Relaxed structures from a DFT study of TiCl4 adsorbed on hydroxylated bixbyite Y2O3(111), with 3.1 bridging OH per nm²

They can include metastable forms and reference structures, such as a clean host or a free molecule. Learned potentials proposed many of the starting structures, and made any amorphous part.

A slab (Cl4H12O78TiY48), relaxed in r2SCAN+rVV10 with the first 49 atoms held:
143
Lattice="14.9658 0 0 -7.4829 12.9608 0 0 0 32" pbc="T T F"
H -1.825 3.313 5.002
H 5.525 9.718 5.001
H -3.696 12.884 5
H 0.259 6.599 5.153
H -1.896 9.438 5.152
H 1.629 9.884 5.155
O -1.912 3.443 5.949
O 5.454 9.578 5.948
O -3.539 12.895 5.947
O 0.044 6.606 6.089
O -1.782 9.615 6.089
O 1.737 9.692 6.09
O 3.625 6.319 6.573
O -3.821 6.657 6.573
O 0.195 12.936 6.573
O 10.947 0.073 6.771
O 9.253 3.142 6.771
O 2.075 3.438 6.77
O 5.58 3.372 6.772
O 7.615 6.438 6.772
O 9.425 9.44 6.77
Y -1.958 5.545 7.085
Y 3.656 8.487 7.086
Y -1.699 11.879 7.085
Y 3.739 2.058 7.239
Y 7.326 2.067 7.162
Y 11.31 2.204 7.24
Y 9.509 5.306 7.162
Y 5.612 5.577 7.162
Y 7.397 8.688 7.24
Y 1.765 5.472 7.426
Y -0.001 8.637 7.362
Y -3.624 8.691 7.426
Y 1.857 11.748 7.427
Y 0.221 2.395 7.503
Y -5.519 11.567 7.505
Y 5.295 11.95 7.504
O 1.839 0.818 7.775
O 13.335 1.179 7.775
O 7.274 10.954 7.776
O 5.481 0.798 8.087
O 11.531 4.343 8.086
O -0.264 4.528 8.118
O 5.435 7.81 8.087
O 3.69 10.464 8.118
O -3.429 10.92 8.118
O -1.657 7.545 8.301
O 1.773 7.75 8.301
O -0.12 10.617 8.302
O 7.571 2.307 9.312
O 5.702 5.244 9.306
O 9.172 5.385 9.303
O 11.023 1.92 9.479
O 3.638 2.444 9.48
O 7.781 8.581 9.471
O 2.044 5.164 9.641
O -4.036 8.606 9.64
O 1.97 12.158 9.649
O 0.234 2.142 9.731
O -5.721 11.675 9.737
O 5.499 12.078 9.731
Y 2.096 0.941 10.084
Y 13.095 1.337 10.11
Y 7.253 10.662 10.114
Y 5.615 1.358 10.194
Y 10.996 4.184 10.188
Y 5.838 7.423 10.187
Y 0.011 4.323 10.321
Y -3.722 10.765 10.334
Y 3.721 10.793 10.325
Y 7.485 4.323 10.358
Y 9.129 1.222 10.489
Y 3.966 4.459 10.488
Y 1.866 7.316 10.549
Y 9.344 7.291 10.476
Y -2.099 7.655 10.521
Y 0.194 10.951 10.556
O -0.213 6.474 10.916
O 1.934 9.55 10.942
O -1.747 9.862 10.921
O 4.028 0.014 11.007
O 12.938 3.463 11.002
O 5.494 9.46 10.999
O 11.311 6.178 11.172
O 3.935 6.721 11.182
O 7.169 0.094 11.255
O 5.781 3.25 11.38
O 9.279 3.383 11.394
O 7.391 6.331 11.385
O 13.194 0.857 12.346
O 1.645 1.071 12.341
O 7.642 10.982 12.341
O 0.291 4.106 12.521
O 3.795 11.145 12.502
O 9.548 0.817 12.603
O 3.429 4.319 12.587
O 9.478 7.851 12.556
O -3.955 10.689 12.585
O -1.827 7.759 12.817
O 1.627 7.488 12.864
O 0.11 10.739 12.863
Y -4.011 12.94 13.143
Y -1.749 3.148 13.213
Y -0.185 6.223 13.169
Y 2.16 9.707 13.201
Y -1.956 9.854 13.211
Y 5.63 9.854 13.205
Y 7.47 12.94 13.312
Y 3.644 6.459 13.424
Y -3.745 6.553 13.424
Y 5.47 3.353 13.525
Y 7.642 6.587 13.538
Y 0.25 12.946 13.459
Y 11.367 0.127 13.578
Y 1.958 3.107 13.573
Y 9.373 3.076 13.55
Y 9.206 9.711 13.595
O 3.844 1.95 13.937
O 7.361 2.192 13.87
O -2.06 5.181 13.851
O 9.385 5.265 13.905
O 5.708 5.525 13.899
O 3.999 8.599 13.851
O 11.361 2.305 14.073
O 7.295 8.683 14.08
O -2.091 12.152 14.374
O -0.035 2.037 14.547
O -5.721 12.004 14.528
O -3.913 8.605 14.605
O 2.157 11.813 14.582
O 5.751 11.889 14.562
O 1.858 5.215 14.685
H -0.221 2.037 15.491
H -3.65 8.782 15.514
H 1.883 11.741 15.503
H 5.845 11.678 15.495
H -5.457 12.051 15.455
H 1.758 5.356 15.63
Cl -0.9 9.759 15.869
Ti -2.001 11.978 16.1
Cl 0.079 12.831 16.598
Cl 4.508 0.903 16.867
Cl -3.808 10.776 16.914

A slab (Cl4H12O78TiY48), relaxed in r2SCAN+rVV10 with the first 49 atoms held:
143
Lattice="14.9658 0 0 -7.4829 12.9608 0 0 0 32" pbc="T T F"
H -1.825 3.313 5.002
H 5.525 9.718 5.001
H -3.696 12.884 5
H 0.259 6.599 5.153
H -1.896 9.438 5.152
H 1.629 9.884 5.155
O -1.912 3.443 5.949
O 5.454 9.578 5.948
O -3.539 12.895 5.947
O 0.044 6.606 6.089
O -1.782 9.615 6.089
O 1.737 9.692 6.09
O 3.625 6.319 6.573
O -3.821 6.657 6.573
O 0.195 12.936 6.573
O 10.947 0.073 6.771
O 9.253 3.142 6.771
O 2.075 3.438 6.77
O 5.58 3.372 6.772
O 7.615 6.438 6.772
O 9.425 9.44 6.77
Y -1.958 5.545 7.085
Y 3.656 8.487 7.086
Y -1.699 11.879 7.085
Y 3.739 2.058 7.239
Y 7.326 2.067 7.162
Y 11.31 2.204 7.24
Y 9.509 5.306 7.162
Y 5.612 5.577 7.162
Y 7.397 8.688 7.24
Y 1.765 5.472 7.426
Y -0.001 8.637 7.362
Y -3.624 8.691 7.426
Y 1.857 11.748 7.427
Y 0.221 2.395 7.503
Y -5.519 11.567 7.505
Y 5.295 11.95 7.504
O 1.839 0.818 7.775
O 13.335 1.179 7.775
O 7.274 10.954 7.776
O 5.481 0.798 8.087
O 11.531 4.343 8.086
O -0.264 4.528 8.118
O 5.435 7.81 8.087
O 3.69 10.464 8.118
O -3.429 10.92 8.118
O -1.657 7.545 8.301
O 1.773 7.75 8.301
O -0.12 10.617 8.302
O 7.571 2.306 9.312
O 5.702 5.244 9.306
O 9.172 5.385 9.303
O 11.023 1.92 9.479
O 3.638 2.444 9.48
O 7.781 8.581 9.471
O 2.044 5.164 9.641
O -4.036 8.606 9.64
O 1.97 12.158 9.649
O 0.234 2.142 9.731
O -5.721 11.675 9.737
O 5.499 12.078 9.731
Y 2.096 0.941 10.083
Y 13.095 1.337 10.11
Y 7.253 10.662 10.114
Y 5.615 1.358 10.194
Y 10.996 4.184 10.188
Y 5.838 7.423 10.187
Y 0.01 4.323 10.321
Y -3.723 10.764 10.335
Y 3.721 10.793 10.324
Y 7.485 4.323 10.358
Y 9.129 1.222 10.488
Y 3.966 4.459 10.487
Y 1.866 7.316 10.549
Y 9.344 7.291 10.476
Y -2.099 7.655 10.521
Y 0.195 10.952 10.555
O -0.214 6.474 10.916
O 1.934 9.55 10.941
O -1.746 9.861 10.92
O 4.028 0.014 11.007
O 12.937 3.463 11.002
O 5.494 9.46 10.999
O 11.311 6.178 11.172
O 3.935 6.721 11.182
O 7.169 0.095 11.255
O 5.781 3.25 11.379
O 9.279 3.383 11.394
O 7.391 6.33 11.385
O 13.193 0.856 12.345
O 1.645 1.071 12.341
O 7.642 10.982 12.34
O 0.291 4.106 12.521
O 3.795 11.144 12.502
O 9.549 0.816 12.603
O 3.429 4.319 12.586
O 9.477 7.851 12.555
O -3.954 10.688 12.586
O -1.828 7.759 12.818
O 1.627 7.488 12.863
O 0.11 10.74 12.862
Y -4.011 12.94 13.143
Y -1.749 3.148 13.213
Y -0.185 6.223 13.169
Y 2.16 9.707 13.201
Y -1.954 9.854 13.209
Y 5.63 9.853 13.205
Y 7.47 12.939 13.311
Y 3.643 6.459 13.424
Y -3.746 6.553 13.424
Y 5.47 3.353 13.525
Y 7.642 6.587 13.538
Y 0.25 12.947 13.458
Y 11.367 0.126 13.578
Y 1.958 3.107 13.573
Y 9.373 3.076 13.55
Y 9.206 9.71 13.595
O 3.844 1.951 13.937
O 7.361 2.192 13.869
O -2.06 5.181 13.851
O 9.384 5.264 13.904
O 5.708 5.524 13.899
O 3.999 8.598 13.851
O 11.361 2.305 14.073
O 7.295 8.683 14.079
O -2.089 12.153 14.371
O -0.035 2.037 14.547
O -5.721 12.005 14.527
O -3.918 8.601 14.607
O 2.157 11.811 14.582
O 5.751 11.889 14.561
O 1.856 5.215 14.684
H -0.221 2.035 15.49
H -3.652 8.779 15.516
H 1.884 11.74 15.503
H 5.846 11.677 15.494
H -5.456 12.052 15.455
H 1.756 5.356 15.63
Cl -0.897 9.762 15.866
Ti -1.999 11.979 16.097
Cl 0.081 12.834 16.593
Cl 4.509 0.903 16.864
Cl -3.806 10.776 16.91

A slab (Cl4H12O78TiY48), relaxed in r2SCAN+rVV10 with the first 49 atoms held:
143
Lattice="14.9658 0 0 -7.4829 12.9608 0 0 0 32" pbc="T T F"
H -1.825 3.313 5.002
H 5.525 9.718 5.001
H -3.696 12.884 5
H 0.259 6.599 5.153
H -1.896 9.438 5.152
H 1.629 9.884 5.155
O -1.912 3.443 5.949
O 5.454 9.578 5.948
O -3.539 12.895 5.947
O 0.044 6.606 6.089
O -1.782 9.615 6.089
O 1.737 9.692 6.09
O 3.625 6.319 6.573
O -3.821 6.657 6.573
O 0.195 12.936 6.573
O 10.947 0.073 6.771
O 9.253 3.142 6.771
O 2.075 3.438 6.77
O 5.58 3.372 6.772
O 7.615 6.438 6.772
O 9.425 9.44 6.77
Y -1.958 5.545 7.085
Y 3.656 8.487 7.086
Y -1.699 11.879 7.085
Y 3.739 2.058 7.239
Y 7.326 2.067 7.162
Y 11.31 2.204 7.24
Y 9.509 5.306 7.162
Y 5.612 5.577 7.162
Y 7.397 8.688 7.24
Y 1.765 5.472 7.426
Y -0.001 8.637 7.362
Y -3.624 8.691 7.426
Y 1.857 11.748 7.427
Y 0.221 2.395 7.503
Y -5.519 11.567 7.505
Y 5.295 11.95 7.504
O 1.839 0.818 7.775
O 13.335 1.179 7.775
O 7.274 10.954 7.776
O 5.481 0.798 8.087
O 11.531 4.343 8.086
O -0.264 4.528 8.118
O 5.435 7.81 8.087
O 3.69 10.464 8.118
O -3.429 10.92 8.118
O -1.657 7.545 8.301
O 1.773 7.75 8.301
O -0.12 10.617 8.302
O 7.556 2.326 9.309
O 5.659 5.233 9.321
O 9.147 5.38 9.296
O 11.022 1.921 9.472
O 3.628 2.461 9.496
O 7.778 8.585 9.462
O -4.041 8.611 9.633
O 1.997 12.144 9.644
O 0.231 2.157 9.733
O 2.049 5.172 9.661
O -5.727 11.677 9.735
O 5.501 12.077 9.731
Y 2.098 0.938 10.107
Y 13.091 1.342 10.106
Y 7.259 10.67 10.104
Y 5.603 1.352 10.189
Y 10.98 4.185 10.185
Y 5.856 7.432 10.171
Y -0.005 4.332 10.341
Y -3.721 10.775 10.345
Y 3.73 10.786 10.327
Y 7.465 4.318 10.366
Y 9.125 1.219 10.486
Y 1.877 7.297 10.519
Y 9.344 7.29 10.456
Y -2.124 7.685 10.529
Y 0.229 10.95 10.527
Y 3.953 4.445 10.552
O -1.724 9.893 10.915
O 4.023 0.006 10.998
O 12.927 3.469 10.995
O -0.197 6.525 10.953
O 1.98 9.489 10.984
O 5.499 9.464 11
O 11.284 6.181 11.145
O 7.181 0.096 11.166
O 3.964 6.723 11.187
O 5.746 3.244 11.419
O 9.257 3.389 11.389
O 7.386 6.338 11.374
O 13.181 0.867 12.345
O 1.632 1.121 12.34
O 7.634 10.994 12.336
O 0.256 4.105 12.534
O 9.457 7.851 12.542
O 3.783 11.19 12.514
O 9.536 0.839 12.588
O -3.992 10.612 12.564
O 3.394 4.393 12.748
O -1.959 7.781 12.791
O 0.229 10.754 12.756
O 1.732 7.291 12.983
Y -1.766 3.124 13.206
Y -0.393 6.233 13.21
Y 5.657 9.906 13.195
Y -1.848 9.982 13.194
Y -3.839 12.852 13.206
Y 2.185 9.846 13.255
Y 7.484 12.955 13.29
Y 3.945 6.509 13.393
Y -3.802 6.586 13.412
Y 0.077 12.932 13.402
Y 9.356 3.057 13.543
Y 7.7 6.598 13.523
Y 11.328 0.172 13.585
Y 1.919 3.006 13.579
Y 5.467 3.309 13.575
Y 9.201 9.719 13.584
O -2.163 5.159 13.81
O 4.009 8.654 13.808
O 7.352 2.2 13.93
O 9.385 5.254 13.902
O 5.821 5.49 13.888
H 1.531 7.534 13.907
O -1.923 12.133 13.868
O 3.835 1.934 13.984
O 11.347 2.316 14.097
O 7.27 8.686 14.063
O -0.078 2.001 14.538
O -5.691 11.986 14.549
O 5.749 11.913 14.558
O 2.051 11.914 14.655
O -4.091 8.569 14.767
O 1.051 5.199 14.921
Cl 0.142 8.617 15.122
H -0.184 2.065 15.491
H 5.852 11.715 15.493
H -5.566 12.176 15.483
H 1.917 11.712 15.586
H -3.846 8.586 15.695
Cl 3.498 6.463 16.383
Ti 1.637 5.192 16.485
Cl 2.284 3.039 16.698
Cl 0.092 5.767 17.955

A slab (Cl4H12O78TiY48), relaxed in r2SCAN+rVV10 with the first 49 atoms held:
143
Lattice="14.9658 0 0 -7.4829 12.9608 0 0 0 32" pbc="T T F"
H -1.825 3.313 5.002
H 5.525 9.718 5.001
H -3.696 12.884 5
H 0.259 6.599 5.153
H -1.896 9.438 5.152
H 1.629 9.884 5.155
O -1.912 3.443 5.949
O 5.454 9.578 5.948
O -3.539 12.895 5.947
O 0.044 6.606 6.089
O -1.782 9.615 6.089
O 1.737 9.692 6.09
O 3.625 6.319 6.573
O -3.821 6.657 6.573
O 0.195 12.936 6.573
O 10.947 0.073 6.771
O 9.253 3.142 6.771
O 2.075 3.438 6.77
O 5.58 3.372 6.772
O 7.615 6.438 6.772
O 9.425 9.44 6.77
Y -1.958 5.545 7.085
Y 3.656 8.487 7.086
Y -1.699 11.879 7.085
Y 3.739 2.058 7.239
Y 7.326 2.067 7.162
Y 11.31 2.204 7.24
Y 9.509 5.306 7.162
Y 5.612 5.577 7.162
Y 7.397 8.688 7.24
Y 1.765 5.472 7.426
Y -0.001 8.637 7.362
Y -3.624 8.691 7.426
Y 1.857 11.748 7.427
Y 0.221 2.395 7.503
Y -5.519 11.567 7.505
Y 5.295 11.95 7.504
O 1.839 0.818 7.775
O 13.335 1.179 7.775
O 7.274 10.954 7.776
O 5.481 0.798 8.087
O 11.531 4.343 8.086
O -0.264 4.528 8.118
O 5.435 7.81 8.087
O 3.69 10.464 8.118
O -3.429 10.92 8.118
O -1.657 7.545 8.301
O 1.773 7.75 8.301
O -0.12 10.617 8.302
O 7.557 2.317 9.299
O 5.691 5.236 9.314
O 9.175 5.406 9.302
O 11.033 1.927 9.471
O 3.643 2.454 9.493
O 7.776 8.577 9.485
O 2.054 5.155 9.645
O -4.045 8.618 9.644
O 1.99 12.16 9.628
O 0.234 2.153 9.734
O -5.736 11.683 9.743
O 5.495 12.074 9.738
Y 2.1 0.949 10.116
Y 13.101 1.343 10.114
Y 7.26 10.667 10.085
Y 5.609 1.36 10.193
Y 10.999 4.192 10.192
Y 5.834 7.406 10.21
Y 7.493 4.306 10.337
Y 0.003 4.352 10.335
Y -3.717 10.783 10.341
Y 3.683 10.799 10.319
Y 9.131 1.222 10.475
Y 3.973 4.459 10.509
Y 1.879 7.321 10.521
Y 9.359 7.295 10.478
Y -2.086 7.69 10.533
Y 0.199 10.968 10.517
O -0.192 6.512 10.934
O 1.929 9.545 10.92
O -1.747 9.913 10.933
O 4.03 0.014 11.009
O 12.932 3.469 11.015
O 5.475 9.483 10.97
O 7.185 0.112 11.173
O 11.305 6.204 11.161
O 3.936 6.686 11.19
O 5.79 3.256 11.444
O 9.271 3.367 11.362
O 7.414 6.285 11.385
O 13.212 0.827 12.336
O 1.661 1.102 12.363
O 7.629 10.923 12.392
O 0.317 4.102 12.501
O 9.557 0.818 12.572
O 9.437 7.844 12.629
O -4.058 10.629 12.564
O 3.722 11.057 12.575
O 3.512 4.302 12.675
O 1.718 7.517 12.799
O -1.882 7.786 12.761
O 0.215 10.757 12.754
Y 5.626 10.025 13.086
Y -1.72 3.163 13.211
Y 2.003 9.701 13.239
Y -1.874 9.962 13.25
Y -3.837 12.885 13.216
Y 0.018 0.005 13.322
Y -0.186 6.325 13.251
Y -3.643 6.574 13.414
Y 0.08 12.932 13.414
Y 9.416 2.99 13.515
Y 3.432 6.355 13.451
Y 7.907 6.457 13.501
Y 11.33 0.129 13.606
Y 1.927 3.073 13.581
Y 5.452 3.336 13.587
Y 9.266 9.747 13.613
O -2.009 5.199 13.847
O 9.585 5.158 13.762
O -1.93 12.142 13.849
O 7.344 2.251 13.899
O 3.879 1.974 14.043
O 5.699 6.024 14.013
O 4.319 8.426 14.004
O 11.407 2.276 14.076
O 7.015 8.508 14.055
O 5.761 11.951 14.511
O -0.016 2.023 14.559
O 1.602 5.21 14.579
O -5.668 11.97 14.571
O -3.876 8.713 14.678
O 1.992 11.979 14.665
Ti 5.652 7.661 15.063
Cl -0.009 8.717 15.116
H 5.769 11.484 15.366
H -0.253 2.047 15.49
H 1.772 5.486 15.489
H -5.586 12.127 15.517
H -3.669 8.691 15.618
H 1.897 11.767 15.599
Cl 3.876 6.481 16.315
Cl 7.591 6.61 16.279
Cl 5.613 9.551 16.567
